Relaxed structures: Fm-3m Pd(111) on F-43m BeSe(111)A

7 cells of Pd(111) on 4 of BeSe(111)A, with [12-3] along [10-1]; the film is strained by +0.0% and +0.0% in the plane and +0.2% along its normal. The learned potential PET-MAD placed the film on the substrate, for up to three pairs of terminations. DFT then relaxed up to 6 Å on each side of the interface, with the rest of the substrate held and the rest of the film rigid, and the same atoms of each slab alone.

The interface (Be32Pd42Se32), relaxed in r2SCAN+rVV10:
106
Lattice="7.291 0 0 3.6455 6.3142 0 0 0 48" pbc="T T F"
Se 5.47 1.049 6.729
Be 1.827 3.153 6.664
Se 1.827 1.054 6.762
Se 3.643 4.205 6.763
Se 7.3 4.203 6.762
Be 3.772 2.031 7.632
Be 7.172 2.031 7.629
Be 9.114 5.4 7.632
Be 5.473 5.257 7.703
Se 3.65 2.103 9.862
Se 7.291 2.102 9.859
Se 5.47 5.261 9.879
Se 9.116 5.264 9.862
Be 3.667 0.012 10.603
Be 7.273 0.012 10.604
Be 5.471 3.134 10.603
Be 1.823 3.156 10.597
Se 0 0 12.827
Se 3.646 0 12.827
Se 1.823 3.157 12.827
Se 5.468 3.157 12.827
Be 1.823 1.052 13.571
Be 5.468 1.052 13.571
Be 3.646 4.209 13.571
Be 7.291 4.209 13.571
Se 1.823 1.052 15.804
Se 5.468 1.052 15.804
Se 3.646 4.209 15.804
Se 7.291 4.209 15.804
Be 3.646 2.105 16.548
Be 7.291 2.105 16.548
Be 5.468 5.262 16.548
Be 9.114 5.262 16.548
Se 3.646 2.105 18.78
Se 7.291 2.105 18.78
Se 5.468 5.262 18.78
Se 9.114 5.262 18.78
Be 0 0 19.524
Be 3.646 0 19.524
Be 1.823 3.157 19.524
Be 5.468 3.157 19.524
Se 0 0 21.757
Se 3.646 0 21.757
Se 1.823 3.157 21.757
Se 5.468 3.157 21.757
Be 1.823 1.052 22.501
Be 5.468 1.052 22.501
Be 3.646 4.209 22.501
Be 7.291 4.209 22.501
Se 5.465 1.039 24.722
Se 1.81 1.052 24.722
Se 3.654 4.214 24.731
Se 7.284 4.226 24.734
Be 3.639 2.1 25.392
Be 7.276 2.123 25.422
Be 9.123 5.245 25.477
Be 5.465 5.275 25.494
Se 7.293 1.954 27.642
Se 3.665 2.113 27.642
Se 9.175 5.27 27.732
Se 5.411 5.287 27.784
Be 9.015 3.113 28.229
Be 5.591 3.165 28.233
Be 7.33 6.286 28.239
Pd 4.025 6.134 30.05
Pd 2.453 1.63 30.104
Pd 7.122 2.521 30.115
Pd 5.04 0.728 30.156
Pd 4.497 3.418 30.225
Pd 9.217 4.365 30.157
Pd 6.601 5.217 30.168
Pd 1.908 0.123 32.401
Pd 6.62 1.004 32.389
Pd 3.997 1.905 32.442
Pd 8.699 2.836 32.384
Pd 6.088 3.695 32.428
Pd 3.476 4.65 32.431
Pd 8.141 5.533 32.428
Pd 0.874 1.32 34.64
Pd 7.646 4.016 34.647
Pd 3.467 0.412 34.667
Pd 5.563 2.208 34.659
Pd 2.954 3.124 34.654
Pd 5.042 4.921 34.653
Pd 9.723 5.832 34.654
Pd 5.038 0.715 36.893
Pd 2.434 1.617 36.893
Pd 7.121 2.519 36.893
Pd 4.517 3.421 36.893
Pd 9.204 4.323 36.893
Pd 6.6 5.225 36.893
Pd 3.996 6.127 36.893
Pd 1.914 0.116 39.121
Pd 6.601 1.018 39.121
Pd 3.997 1.92 39.121
Pd 8.684 2.822 39.121
Pd 6.08 3.724 39.121
Pd 3.476 4.627 39.121
Pd 8.163 5.529 39.121
Pd 3.477 0.415 41.377
Pd 0.873 1.317 41.377
Pd 5.56 2.219 41.377
Pd 2.956 3.121 41.377
Pd 7.643 4.023 41.377
Pd 5.039 4.925 41.377
Pd 9.726 5.827 41.377

The strained slab of Fm-3m Pd(111) alone (Pd42), relaxed in r2SCAN+rVV10:
42
Lattice="7.291 0 0 3.6455 6.3142 0 0 0 25.6" pbc="T T F"
Pd 0.734 0.707 7.211
Pd 5.42 1.614 7.206
Pd 2.814 2.516 7.208
Pd 7.505 3.416 7.208
Pd 4.899 4.317 7.203
Pd 9.588 5.223 7.211
Pd 6.984 6.122 7.205
Pd 4.89 0.103 9.464
Pd 2.289 1.007 9.464
Pd 6.974 1.906 9.466
Pd 4.372 2.811 9.458
Pd 9.057 3.71 9.464
Pd 6.453 4.614 9.459
Pd 3.849 5.515 9.468
Pd 6.448 0.395 11.69
Pd 3.846 1.3 11.685
Pd 8.532 2.2 11.689
Pd 5.927 3.103 11.686
Pd 3.324 4.002 11.686
Pd 8.011 4.905 11.687
Pd 5.409 5.808 11.687
Pd 0.721 0.692 13.913
Pd 5.409 1.594 13.913
Pd 2.805 2.496 13.913
Pd 7.492 3.398 13.913
Pd 4.888 4.3 13.913
Pd 9.575 5.202 13.913
Pd 6.971 6.104 13.913
Pd 4.889 0.094 16.141
Pd 2.285 0.996 16.141
Pd 6.972 1.898 16.141
Pd 4.368 2.8 16.141
Pd 9.055 3.702 16.141
Pd 6.451 4.604 16.141
Pd 3.847 5.506 16.141
Pd 6.452 0.392 18.397
Pd 3.848 1.294 18.397
Pd 8.535 2.196 18.397
Pd 5.931 3.099 18.397
Pd 3.327 4 18.397
Pd 8.014 4.902 18.397
Pd 5.41 5.805 18.397

The interface (Be32Pd42Se32), relaxed in r2SCAN+rVV10:
106
Lattice="7.291 0 0 3.6455 6.3142 0 0 0 50.4" pbc="T T F"
Se 1.846 1.063 7.45
Se 5.451 1.058 7.444
Se 3.643 4.186 7.444
Be 3.651 2.104 8.312
Be 7.292 1.642 8.372
Be 5.066 5.489 8.371
Be 9.51 5.487 8.369
Se 3.647 2.105 10.546
Se 7.293 2.123 10.521
Se 5.487 5.253 10.522
Se 9.098 5.252 10.518
Be 0 0 11.274
Be 3.647 0.022 11.269
Be 1.843 3.148 11.269
Be 5.451 3.147 11.269
Se 0 0 13.496
Se 3.646 0 13.496
Se 1.823 3.157 13.496
Se 5.468 3.157 13.496
Be 1.823 1.052 14.24
Be 5.468 1.052 14.24
Be 3.646 4.209 14.24
Be 7.291 4.209 14.24
Se 1.823 1.052 16.473
Se 5.468 1.052 16.473
Se 3.646 4.209 16.473
Se 7.291 4.209 16.473
Be 3.646 2.105 17.217
Be 7.291 2.105 17.217
Be 5.468 5.262 17.217
Be 9.114 5.262 17.217
Se 3.646 2.105 19.449
Se 7.291 2.105 19.449
Se 5.468 5.262 19.449
Se 9.114 5.262 19.449
Be 0 0 20.193
Be 3.646 0 20.193
Be 1.823 3.157 20.193
Be 5.468 3.157 20.193
Se 0 0 22.426
Se 3.646 0 22.426
Se 1.823 3.157 22.426
Se 5.468 3.157 22.426
Be 1.823 1.052 23.17
Be 5.468 1.052 23.17
Be 3.646 4.209 23.17
Be 7.291 4.209 23.17
Se 1.817 1.054 25.408
Se 5.46 1.067 25.405
Se 3.643 4.214 25.409
Se 7.295 4.224 25.368
Be 3.632 2.116 26.128
Be 7.286 2.141 26.108
Be 5.486 5.25 26.132
Be 9.099 5.269 26.129
Se 7.275 2.139 28.323
Se 9.114 5.259 28.346
Se 3.616 1.988 28.438
Se 5.471 5.205 28.354
Be 0.024 0.017 28.879
Be 9.081 3.188 29.203
Be 5.392 3.107 29.262
Be 7.285 6.216 29.302
Pd 7.167 3.979 30.515
Pd 3.469 2.876 30.787
Se 7.385 0.228 31.05
Pd 3.409 0.209 31.588
Pd 5.709 1.837 31.734
Pd 9.343 5.002 31.821
Pd 8.52 2.157 31.918
Pd 5.001 4.701 31.873
Pd 4.351 2.842 33.844
Pd 4.915 0.146 33.976
Pd 2.316 0.968 34.038
Pd 6.566 4.608 33.953
Pd 6.989 1.919 34.106
Pd 9.095 3.671 34.084
Pd 3.84 5.535 34.088
Pd 3.885 1.324 36.235
Pd 5.929 3.128 36.248
Pd 6.463 0.388 36.294
Pd 8.549 2.193 36.309
Pd 3.352 3.988 36.277
Pd 8.03 4.92 36.266
Pd 5.445 5.812 36.273
Pd 0.742 0.703 38.512
Pd 5.429 1.605 38.512
Pd 2.825 2.507 38.512
Pd 7.512 3.409 38.512
Pd 4.908 4.311 38.512
Pd 9.595 5.213 38.512
Pd 6.991 6.115 38.512
Pd 4.909 0.104 40.741
Pd 2.305 1.006 40.741
Pd 6.992 1.909 40.741
Pd 4.388 2.811 40.741
Pd 9.075 3.712 40.741
Pd 6.471 4.615 40.741
Pd 3.867 5.517 40.741
Pd 6.472 0.403 42.997
Pd 3.868 1.305 42.997
Pd 8.555 2.207 42.997
Pd 5.951 3.109 42.997
Pd 3.347 4.011 42.997
Pd 8.034 4.913 42.997
Pd 5.43 5.815 42.997
